Relaxed crystal structures

MoN (P63mc), relaxed in PBE:
{"group": "P6_3mc", "cell": {"a": 5.745, "c": 5.664}, "sites": [["Mo", "2a", 0, 0, 0.25], ["Mo", "6c", 0.4883, 0.5117, 0.2414], ["N", "2b", "1/3", "2/3", 0.5131], ["N", "6c", 0.1665, 0.8335, 0.9868]]}

Ta3MoN4 (P-6m2), relaxed in PBE:
{"group": "P-6m2", "cell": {"a": 5.872, "c": 2.878}, "sites": [["Mo", "1a", 0, 0, 0], ["Ta", "3j", 0.4993, 0.5007, 0], ["N", "3k", 0.168, 0.832, 0.5], ["N", "1f", "2/3", "1/3", 0.5]]}

TaN (P-6m2), relaxed in PBE:
{"group": "P-6m2", "cell": {"a": 2.95, "c": 2.898}, "sites": [["Ta", "1a", 0, 0, 0], ["N", "1d", "1/3", "2/3", 0.5]]}

TaMoN2 (P63/mmc), relaxed in PBE:
{"group": "P6_3/mmc", "cell": {"a": 2.907, "c": 11.499}, "sites": [["Mo", "2a", 0, 0, 0], ["Ta", "2b", 0, 0, 0.25], ["N", "4f", "1/3", "2/3", 0.1268]]}

Ta2MoN3 (P63/mmc), relaxed in PBE:
{"group": "P6_3/mmc", "cell": {"a": 2.926, "c": 17.262}, "sites": [["Mo", "2a", 0, 0, 0], ["Ta", "4e", 0, 0, 0.1654], ["N", "4f", "1/3", "2/3", 0.0843], ["N", "2c", "1/3", "2/3", 0.25]]}

VMoN2 (P63/mmc), relaxed in PBE:
{"group": "P6_3/mmc", "cell": {"a": 2.792, "c": 11.043}, "sites": [["Mo", "2a", 0, 0, 0], ["V", "2b", 0, 0, 0.25], ["N", "4f", "1/3", "2/3", 0.1333]]}

V2MoN3 (P63/mmc), relaxed in PBE:
{"group": "P6_3/mmc", "cell": {"a": 2.777, "c": 16.326}, "sites": [["Mo", "2a", 0, 0, 0], ["V", "4e", 0, 0, 0.1689], ["N", "4f", "1/3", "2/3", 0.0903], ["N", "2c", "1/3", "2/3", 0.25]]}

TiMoN2 (R-3m), relaxed in PBE:
{"group": "R-3m", "cell": {"a": 3.006, "c": 15.078}, "sites": [["Ti", "3a", 0, 0, 0], ["Mo", "3b", 0, 0, 0.5], ["N", "6c", 0, 0, 0.255]]}

V3MoN4 (P63/mmc), relaxed in PBE:
{"group": "P6_3/mmc", "cell": {"a": 2.768, "c": 21.613}, "sites": [["Mo", "2a", 0, 0, 0], ["V", "4e", 0, 0, 0.1277], ["V", "2b", 0, 0, 0.25], ["N", "4f", "1/3", "2/3", 0.0684], ["N", "4f", "1/3", "2/3", 0.1891]]}

VMoN2 (P-6m2), relaxed in PBE:
{"group": "P-6m2", "cell": {"a": 2.819, "c": 5.471}, "sites": [["Mo", "1a", 0, 0, 0], ["V", "1b", 0, 0, 0.5], ["N", "2h", "1/3", "2/3", 0.2587]]}
